Relaxed structures from a DFT study of one Au atom on free-standing graphene with a single C vacancy, at 6% biaxial tension

They can include metastable forms and reference structures, such as a clean host or a free molecule. Learned potentials proposed many of the starting structures, and made any amorphous part.

A slab (AuC71, net moment 1 μB), relaxed in r2SCAN+rVV10:
72
Lattice="15.6122 0 0 -7.8061 13.5206 0 0 0 14" pbc="T T F"
C 5.239 0.003 6.494
C 7.803 -0.001 6.488
C 2.641 1.54 6.528
C 5.226 1.508 6.496
C 7.809 1.501 6.49
C 10.395 1.498 6.499
C 12.992 1.512 6.545
C 3.919 2.267 6.503
C 6.513 2.257 6.492
C 9.108 2.253 6.494
C 11.711 2.252 6.512
C 1.344 2.383 6.547
C -1.318 3.834 6.504
C 3.92 3.78 6.492
C 6.514 3.758 6.491
C 9.108 3.755 6.493
C 11.706 3.769 6.499
C 1.336 3.852 6.493
C -2.617 4.546 6.492
C 5.212 4.512 6.489
C 7.811 4.504 6.491
C 10.408 4.506 6.493
C 0.005 4.568 6.495
C 2.627 4.559 6.485
C -2.609 6.031 6.486
C -0.001 6.046 6.485
C 2.61 6.036 6.483
C 5.205 6.008 6.486
C 7.809 6 6.491
C 10.41 6.006 6.49
C 6.504 6.75 6.489
C -3.905 6.762 6.488
C -1.306 6.781 6.485
C 1.3 6.781 6.482
C 3.901 6.761 6.484
C 9.108 6.75 6.492
C 3.883 8.242 6.482
C 6.492 8.235 6.491
C 9.113 8.24 6.495
C -3.895 8.251 6.489
C -1.303 8.27 6.486
C 1.291 8.268 6.482
C -2.599 9.01 6.488
C -0.007 9.017 6.484
C 2.583 9.003 6.482
C 5.171 8.965 6.483
C 7.802 8.992 6.502
C 10.422 8.981 6.493
C 5.138 10.436 6.491
C -5.166 10.464 6.505
C -2.588 10.507 6.49
C -0.008 10.514 6.485
C 2.57 10.498 6.484
C 7.792 10.463 6.527
C -6.458 11.197 6.543
C -3.873 11.249 6.501
C 3.851 11.231 6.494
C 6.413 11.165 6.546
C -1.297 11.265 6.488
C 1.28 11.26 6.485
C 3.826 12.743 6.503
C -3.839 12.761 6.505
C -1.288 12.767 6.489
C 1.278 12.763 6.486
C -5.12 13.514 6.543
C 2.56 13.513 6.492
C -1.309 2.355 6.559
C -6.264 12.63 6.624
C 5.111 13.476 6.559
C 0.037 1.83 6.666
C 6.239 12.573 6.665
Au -7.8 13.517 7.518
